Relaxed surfaces of MoN (P-6m2)

Miller indices refer to the conventional cell with roughly a = 2.9 Å, c = 2.9 Å. A slab's termination, or an adsorbate's site, needn't be the most stable one. Unless it was free, the lattice is the bulk crystal's, which may come from another functional.

A (10-12) slab (13 Mo and 13 N atoms), relaxed in r2SCAN with the first 12 atoms held:
26
Lattice="2.8621 0 0 0 5.7132 0 0 0 30.1875" pbc="T T F"
Mo 0 1.412 11.808
N 0 3.552 12.219
Mo 1.431 4.974 13.04
N 1.431 1.401 13.451
Mo 0 2.824 14.272
N 0 4.963 14.683
Mo 1.431 0.673 15.504
N 1.431 2.813 15.915
Mo 0 4.236 16.737
N 0 0.662 17.147
Mo 1.431 2.085 17.969
N 1.431 4.225 18.38
N 0 1.039 7.549
Mo 1.431 2.198 8.227
N 1.431 4.304 8.675
Mo 0 5.7 9.28
N 0 2.186 9.822
Mo 1.431 3.602 10.606
N 1.431 5.711 10.963
Mo 0 5.661 19.196
N 0 2.074 19.593
Mo 1.431 3.476 20.439
N 1.431 0.008 20.871
Mo 0 1.347 21.676
N 0 3.381 22.014
Mo 1.431 4.922 22.695

A (20-21) slab (14 Mo and 14 N atoms), relaxed in r2SCAN with the first 12 atoms held:
28
Lattice="2.8621 0 0 1.431 6.1975 0 0 0 29.5359" pbc="T T F"
Mo 1.431 4.215 11.834
N 2.862 2.583 12.023
Mo 2.862 0.62 12.969
N 2.862 5.186 13.159
Mo 2.862 3.224 14.105
N 1.431 1.592 14.295
Mo 2.862 5.827 15.241
N 1.431 4.195 15.431
Mo 1.431 2.232 16.377
N 2.862 0.6 16.566
Mo 1.431 4.835 17.513
N 2.862 3.203 17.702
Mo 1.431 6.108 7.446
N 2.862 4.626 7.597
Mo 2.862 2.66 8.447
N 1.432 1.103 8.499
Mo 2.862 5.242 9.576
N 1.431 3.626 9.765
Mo 1.432 1.639 10.645
N 2.863 0.013 10.883
Mo 2.862 1.201 18.668
N 2.863 5.804 18.87
Mo 2.862 3.832 19.774
N 1.431 2.171 19.935
Mo 1.431 0.198 20.963
N 1.431 4.711 21.1
Mo 1.432 2.745 21.892
N 2.863 1.225 22.134

A (30-32) slab (30 Mo and 30 N atoms), relaxed in r2SCAN with the first 24 atoms held:
60
Lattice="2.8621 0 0 0 19.7152 0 0 0 25.2921" pbc="T T F"
N 1.431 0.812 10.861
Mo 0 2.455 10.861
N 1.431 10.67 10.861
Mo 0 12.312 10.861
N 0 6.968 11.575
Mo 1.431 8.611 11.575
N 0 16.826 11.575
Mo 1.431 18.469 11.575
N 1.431 3.267 12.289
Mo 0 4.91 12.289
N 1.431 13.124 12.289
Mo 0 14.767 12.289
Mo 1.431 1.208 13.003
N 0 9.423 13.003
Mo 1.431 11.066 13.003
N 0 19.281 13.003
N 1.431 5.722 13.717
Mo 0 7.365 13.717
N 1.431 15.579 13.717
Mo 0 17.222 13.717
N 0 2.02 14.431
Mo 1.431 3.663 14.431
N 0 11.878 14.431
Mo 1.431 13.521 14.431
Mo 1.431 1.126 7.435
N 0 19.351 7.422
N 1.431 5.769 8.13
Mo 0 7.258 8.149
N 1.431 15.737 8.117
Mo 0 17.244 8.104
N 0 2.173 8.633
Mo 1.431 3.719 8.768
N 0 12.002 8.828
Mo 1.431 13.516 8.817
N 1.431 8.328 9.324
Mo 0 0.01 9.435
Mo 0 9.866 9.463
N 1.431 18.092 9.464
Mo 1.431 16.022 10.132
N 0 4.539 10.174
Mo 1.431 6.166 10.166
N 0 14.392 10.158
N 1.431 8.156 15.093
Mo 0 9.825 15.138
N 1.431 18.05 15.135
Mo 0 19.662 15.151
N 0 4.377 15.843
N 0 14.305 15.807
Mo 1.431 15.968 15.85
Mo 1.431 6.086 15.88
Mo 0 2.338 16.452
N 1.431 10.542 16.541
N 1.431 0.674 16.603
Mo 0 12.24 16.588
Mo 1.431 8.498 17.106
N 0 6.958 17.165
Mo 1.431 18.35 17.173
N 0 16.692 17.288
Mo 0 14.654 17.831
N 1.431 13.12 17.88

A (30-32) slab (15 Mo and 15 N atoms), relaxed in r2SCAN with the first 10 atoms held:
30
Lattice="2.8621 0 0 0 9.8576 0 0 0 24.5779" pbc="T T F"
N 1.431 0.812 10.861
Mo 0 2.455 10.861
N 0 6.968 11.575
Mo 1.431 8.611 11.575
N 1.431 3.267 12.289
Mo 0 4.91 12.289
Mo 1.431 1.208 13.003
N 0 9.423 13.003
N 1.431 5.722 13.717
Mo 0 7.365 13.717
Mo 1.431 1.123 7.433
N 0 9.494 7.423
N 1.431 5.86 8.116
Mo 0 7.374 8.112
N 0 2.18 8.623
Mo 1.431 3.717 8.764
Mo 0 0.011 9.433
N 1.431 8.236 9.462
N 0 4.548 10.159
Mo 1.431 6.174 10.153
N 0 2.043 14.423
Mo 1.431 3.664 14.438
N 1.431 8.157 15.09
Mo 0 9.815 15.132
N 0 4.378 15.852
Mo 1.431 6.083 15.883
Mo 0 2.337 16.453
N 1.431 0.68 16.573
Mo 1.431 8.496 17.113
N 0 6.959 17.17

A (11-20) slab (22 Mo and 22 N atoms), relaxed in r2SCAN with the first 24 atoms held:
44
Lattice="2.8401 0 0 0 9.9146 0 0 0 30.3215" pbc="T T F"
Mo 0 0 11.583
N 1.42 3.305 11.583
Mo 0 4.957 11.583
N 1.42 8.262 11.583
N 1.42 0.826 13.014
Mo 0 2.479 13.014
N 1.42 5.783 13.014
Mo 0 7.436 13.014
Mo 0 0 14.445
N 1.42 3.305 14.445
Mo 0 4.957 14.445
N 1.42 8.262 14.445
N 1.42 0.826 15.876
Mo 0 2.479 15.876
N 1.42 5.783 15.876
Mo 0 7.436 15.876
Mo 0 0 17.307
N 1.42 3.305 17.307
Mo 0 4.957 17.307
N 1.42 8.262 17.307
N 1.42 0.826 18.738
Mo 0 2.479 18.738
N 1.42 5.783 18.738
Mo 0 7.436 18.738
N 1.42 0.798 7.414
Mo 0 2.292 7.443
N 1.42 3.325 8.613
Mo 0 9.865 8.736
N 1.42 8.305 8.825
Mo 0 4.866 8.855
Mo 0 2.483 10.107
N 1.42 5.826 10.115
Mo 0 7.466 10.135
N 1.42 0.837 10.187
N 1.42 3.313 20.136
Mo 0 0.029 20.184
Mo 0 4.956 20.216
N 1.42 8.303 20.203
N 1.42 0.867 21.497
Mo 0 7.341 21.463
Mo 0 2.427 21.586
N 1.42 5.798 21.709
N 1.42 3.274 22.911
Mo 0 4.765 22.882

A (11-22) slab (30 Mo and 30 N atoms), relaxed in r2SCAN with the first 24 atoms held:
60
Lattice="4.0321 0 0 0 9.9146 0 0 0 29.7" pbc="T T F"
Mo 0.954 2.479 12.33
N 2.97 3.305 12.33
Mo 0.954 7.436 12.33
N 2.97 8.262 12.33
Mo 3.97 0 13.338
N 1.954 0.826 13.338
Mo 3.97 4.957 13.338
N 1.954 5.783 13.338
Mo 2.954 2.479 14.346
N 0.938 3.305 14.346
Mo 2.954 7.436 14.346
N 0.938 8.262 14.346
Mo 1.938 0 15.354
N 3.955 0.826 15.354
Mo 1.938 4.957 15.354
N 3.955 5.783 15.354
Mo 0.923 2.479 16.362
N 2.939 3.305 16.362
Mo 0.923 7.436 16.362
N 2.939 8.262 16.362
Mo 3.939 0 17.37
N 1.923 0.826 17.37
Mo 3.939 4.957 17.37
N 1.923 5.783 17.37
N 0.193 0.764 7.407
Mo 2.075 9.912 7.448
N 3.105 8.212 8.327
Mo 0.986 2.427 8.388
N 3.126 3.266 8.421
Mo 1.034 7.479 8.429
N 2.021 0.808 9.335
Mo 3.974 4.932 9.298
N 2.006 5.795 9.294
Mo 0.011 9.881 9.324
Mo 3.02 2.486 10.32
N 0.985 3.328 10.328
Mo 3.014 7.42 10.308
N 0.962 8.275 10.336
Mo 1.985 0.013 11.342
N 3.986 0.826 11.311
Mo 1.972 4.995 11.29
N 3.981 5.782 11.309
Mo 2.909 2.49 18.357
N 0.903 3.305 18.386
Mo 2.921 7.475 18.41
N 0.913 8.261 18.392
N 3.931 0.838 19.364
Mo 1.87 4.965 19.38
N 3.907 5.808 19.373
Mo 1.882 9.9 19.391
Mo 0.849 2.445 20.377
N 2.869 3.289 20.362
Mo 0.919 7.411 20.401
N 2.889 8.274 20.406
Mo 3.86 0.043 21.271
Mo 3.906 4.904 21.312
N 1.766 5.745 21.279
N 1.792 0.777 21.374
Mo 2.816 2.476 22.249
N 0.668 3.244 22.294

A (11-22) slab (15 Mo and 15 N atoms), relaxed in r2SCAN:
30
Lattice="4.0321 0 0 0 4.9573 0 0 0 28.692" pbc="T T F"
Mo 2.048 0.005 7.448
N 0.164 0.779 7.404
Mo 0.958 2.459 8.31
N 3.024 3.3 8.318
N 1.976 0.844 9.32
Mo 4.027 4.931 9.321
Mo 2.979 2.51 10.295
N 0.956 3.311 10.311
Mo 1.963 0.005 11.337
N 3.958 0.829 11.302
Mo 0.937 2.486 12.326
N 2.953 3.302 12.32
Mo 3.964 0.007 13.338
N 1.94 0.835 13.33
Mo 2.954 2.482 14.346
N 0.938 3.319 14.346
Mo 1.944 0.007 15.354
N 3.969 0.835 15.362
Mo 0.939 2.486 16.366
N 2.955 3.302 16.372
Mo 3.945 0.005 17.355
N 1.95 0.829 17.389
Mo 2.93 2.51 18.397
N 0.92 3.311 18.381
N 3.933 0.844 19.372
Mo 1.881 4.931 19.371
Mo 0.919 2.459 20.382
N 2.884 3.3 20.374
Mo 3.861 0.005 21.244
N 1.713 0.779 21.288

A (21-30) slab (15 Mo and 15 N atoms), relaxed in r2SCAN with the first 10 atoms held:
30
Lattice="2.8401 0 0 0 7.5724 0 0 0 28.008" pbc="T T F"
Mo 0 5.95 11.974
N 1.42 4.327 12.286
Mo 0 1.082 12.911
N 1.42 7.031 13.223
Mo 0 3.786 13.848
N 1.42 2.164 14.16
Mo 0 6.491 14.785
N 1.42 4.868 15.097
Mo 0 1.623 15.722
N 1.42 0 16.034
Mo 0 7.477 7.438
N 1.42 6.002 7.674
N 1.42 1.112 8.422
Mo 0 2.67 8.362
Mo 0 5.437 9.126
N 1.42 3.836 9.432
Mo 0 0.569 10.063
N 1.42 6.522 10.431
Mo 0 3.259 11.006
N 1.42 1.629 11.327
Mo 0 4.325 16.642
N 1.42 2.712 16.944
Mo 0 7.046 17.64
N 1.42 5.411 17.875
Mo 0 2.206 18.539
N 1.42 0.6 18.891
Mo 0 4.834 19.459
N 1.42 3.28 19.665
Mo 0 7.374 20.262
N 1.42 5.908 20.6
